Relaxed surfaces of GeBMn3 (Pm-3m)

Miller indices refer to the conventional cell with roughly a = 4.0 Å. A slab's termination, or an adsorbate's site, needn't be the most stable one. Unless it was free, the lattice is the bulk crystal's, which may come from another functional.

A (100) slab (3 B, 3 Ge and 9 Mn atoms, net moment 31.8 μB), relaxed in r2SCAN with the first 5 atoms held:
15
Lattice="4.102 0 0 0 4.102 0 0 0 24.5349" pbc="T T F"
Mn 2.051 0 11.242
Mn 0 2.051 11.242
B 2.051 2.051 11.242
Ge 0 0 13.293
Mn 2.051 2.051 13.293
B 2.051 2.051 6.982
Mn 2.051 0 7.38
Mn 0 2.051 7.38
Ge 0 0 9.205
Mn 2.051 2.051 9.205
Mn 2.051 0 15.36
Mn 0 2.051 15.36
B 2.051 2.051 15.356
Ge 0 0 17.194
Mn 2.051 2.051 17.443

A (110) slab (4 B, 4 Ge and 12 Mn atoms, net moment 38.6 μB), relaxed in r2SCAN:
20
Lattice="4.102 0 0 0 5.801 0 0 0 25.8821" pbc="T T F"
Mn 2.051 1.898 7.977
B 2.051 0.029 8.696
Ge 0 3.032 8.775
Mn 0 0.074 8.947
Mn 2.051 4.078 9.814
Mn 2.051 0.995 10.613
Mn 0 2.796 11.452
B 2.051 2.861 11.506
Ge 0 5.764 11.661
Mn 2.051 4.604 12.633
Mn 2.051 1.703 13.249
Ge 0 2.863 14.221
Mn 0 5.697 14.43
B 2.051 5.762 14.376
Mn 2.051 3.895 15.269
Mn 2.051 1.178 16.068
Mn 0 2.975 16.935
Ge 0 0.132 17.107
B 2.051 2.929 17.187
Mn 2.051 4.798 17.905

A (310) slab (16 B, 16 Ge and 48 Mn atoms, net moment 171.3 μB), relaxed in r2SCAN:
80
Lattice="8.2039 0 0 0 12.9715 0 0 0 24.6572" pbc="T T F"
Mn 2.051 10.334 7.308
Mn 6.153 4.584 7.472
B 6.153 2.54 7.647
B 2.051 2.576 7.748
Mn -0.001 2.651 8.08
Mn 4.103 2.651 8.08
Ge 0 9.065 8.076
Ge 4.102 9.065 8.076
Mn 6.153 7.251 8.344
Mn 2.051 7.321 8.379
Mn 6.153 0.741 8.7
Mn 2.051 0.777 8.683
B 2.051 11.678 8.905
B 6.153 11.682 8.925
Mn 4.111 11.585 9.143
Mn 8.195 11.585 9.143
Ge 4.161 5.195 9.166
Ge 8.145 5.195 9.166
Mn 2.051 3.466 9.637
Mn 6.153 9.726 9.613
Mn 6.153 3.162 9.84
Mn 2.051 9.784 9.951
Ge 4.125 1.253 10.409
Ge 8.181 1.253 10.409
B 2.051 7.797 10.39
Mn 4.105 7.765 10.416
B 6.153 7.792 10.36
Mn 8.201 7.765 10.416
Mn 6.153 5.831 10.986
Mn 2.051 5.856 11.011
Mn 6.153 12.224 11.039
Mn 2.051 12.255 11.002
Mn 0.002 3.916 11.675
B 2.051 3.9 11.676
Mn 4.1 3.916 11.675
B 6.153 3.903 11.73
Ge 0.005 10.381 11.686
Ge 4.097 10.381 11.686
Mn 2.051 1.921 12.211
Mn 6.153 8.495 12.286
Mn 6.153 1.97 12.447
Mn 2.051 8.368 12.372
B 2.051 12.96 12.927
Ge 4.107 6.482 12.972
Ge 8.199 6.482 12.972
Mn 4.104 12.947 12.983
Mn 8.202 12.947 12.983
B 6.153 12.963 12.982
Mn 2.051 4.639 13.619
Mn 6.153 11.007 13.646
Mn 6.153 4.608 13.655
Mn 2.051 11.032 13.671
Ge 0.023 2.638 14.248
Ge 4.079 2.638 14.248
Mn 0.003 9.098 14.241
Mn 4.099 9.098 14.241
B 2.051 9.07 14.297
B 6.153 9.066 14.267
Mn 6.153 7.079 14.706
Mn 2.051 0.73 14.817
Mn 6.153 0.425 15.021
Mn 2.051 7.137 15.044
Mn 0.009 5.278 15.514
Mn 4.093 5.278 15.514
Ge 0.059 11.668 15.491
Ge 4.043 11.668 15.491
B 2.051 5.181 15.732
B 6.153 5.185 15.753
Mn 6.153 3.114 15.974
Mn 2.051 3.151 15.957
Mn 6.153 9.542 16.278
Mn 2.051 9.612 16.314
Mn 0.001 1.24 16.577
Mn 4.101 1.24 16.577
Ge 0 7.798 16.581
Ge 4.102 7.798 16.581
B 6.153 1.316 16.909
B 2.051 1.351 17.01
Mn 2.051 12.279 17.186
Mn 6.153 6.529 17.35

A (210) slab (12 B, 12 Ge and 36 Mn atoms, net moment 123.3 μB), relaxed in r2SCAN:
60
Lattice="8.2039 0 0 0 9.1722 0 0 0 25.2867" pbc="T T F"
Mn 2.185 4.791 7.618
Ge 8.045 0.053 7.683
Mn 8.146 2.631 7.983
B 2.105 2.798 8.057
B 6.026 2.871 8.146
Mn 1.703 7.503 8.101
Mn 6.486 7.187 8.209
Mn 4.076 3.102 8.719
Ge 4.214 5.791 8.945
Mn 1.919 0.982 9.046
Ge 0.22 5.612 9.111
Mn 6.152 1.232 9.336
Mn 6.338 4.335 9.47
B 6.192 8.392 9.858
B 2.08 8.321 9.96
Mn 1.696 3.499 10.05
Mn 4.13 8.385 10.078
Mn 0.036 8.207 10.206
Mn 2.161 6.415 10.794
Ge 3.943 1.754 10.895
Ge 0.028 1.757 10.987
Mn 6.083 6.589 10.953
Mn 4.107 4.409 11.276
B 6.152 4.599 11.531
B 2.076 4.544 11.713
Mn 1.965 0.105 11.819
Mn 6.327 9.151 11.806
Mn 8.193 4.673 11.882
Mn 6.102 2.695 12.386
Ge 4.119 7.36 12.631
Ge 0.017 7.315 12.656
Mn 2 2.809 12.9
Mn 4.091 0.83 13.404
Mn 6.067 5.398 13.467
Mn 2.225 5.525 13.48
B 6.178 0.96 13.574
B 2.05 0.904 13.755
Mn 0.005 1.094 14.01
Ge 4.13 3.746 14.3
Mn 1.981 8.087 14.334
Ge 8.045 3.749 14.392
Mn 6.263 8.261 14.492
Mn 4.138 6.469 15.081
Mn 5.798 2.005 15.237
Mn 0.028 6.29 15.209
B 6.182 6.355 15.326
B 2.09 6.284 15.428
Mn 2.236 1.169 15.816
Mn 2.05 4.272 15.951
Mn 6.021 4.521 16.241
Ge 4.322 9.063 16.175
Ge 0.112 8.885 16.342
Mn 8.178 2.401 16.568
B 1.924 2.633 17.141
Mn 2.384 7.489 17.077
B 6.207 2.706 17.23
Mn 5.805 7.173 17.186
Mn 4.044 2.872 17.303
Ge 3.943 5.45 17.604
Mn 6.287 0.713 17.669

A (100) slab (12 B, 12 Ge and 36 Mn atoms, net moment 127.1 μB), relaxed in r2SCAN:
60
Lattice="5.801 0 0 0 11.6021 0 0 0 26.5859" pbc="T T F"
Mn 2.901 0.362 7.155
Mn 0 2.538 7.155
Ge 0 0 7.453
Ge 2.901 2.901 7.453
B 2.901 5.903 9.044
B 0 8.6 9.044
B 0 2.952 9.18
Mn 1.516 4.36 9.168
Mn 4.285 4.36 9.168
Mn 1.385 10.143 9.168
Mn 4.416 10.143 9.168
B 2.901 11.551 9.18
Mn 1.45 1.45 9.361
Mn 4.351 1.45 9.361
Mn 1.45 7.251 9.551
Mn 4.351 7.251 9.551
Mn 2.901 5.652 11.23
Ge 0 5.756 11.232
Ge 2.901 8.747 11.232
Mn 0 8.85 11.23
Ge 0 0.025 11.304
Mn 0 2.939 11.263
Ge 2.901 2.876 11.304
Mn 2.901 11.564 11.263
Mn 1.45 7.251 13.209
Mn 4.351 7.251 13.209
B 2.901 0.005 13.315
B 0 2.895 13.315
Mn 1.45 4.351 13.293
Mn 4.351 4.351 13.293
B 2.901 5.807 13.271
B 0 8.696 13.271
Mn 1.45 10.152 13.293
Mn 4.351 10.152 13.293
Mn 1.45 1.45 13.377
Mn 4.351 1.45 13.377
Ge 0 5.826 15.282
Mn 2.901 5.763 15.322
Mn 0 8.74 15.322
Ge 2.901 8.677 15.282
Ge 2.901 2.946 15.354
Mn 0 3.049 15.355
Mn 2.901 11.453 15.355
Ge 0 11.557 15.354
Mn 1.45 1.45 17.035
Mn 4.351 1.45 17.035
Mn 1.45 7.251 17.225
Mn 4.351 7.251 17.225
Mn 1.385 4.342 17.418
Mn 4.416 4.342 17.418
B 2.901 5.749 17.406
B 0 8.753 17.406
Mn 1.516 10.161 17.418
Mn 4.285 10.161 17.418
B 2.901 0.102 17.542
B 0 2.799 17.542
Ge 0 5.801 19.133
Ge 2.901 8.702 19.133
Mn 2.901 6.163 19.431
Mn 0 8.339 19.431
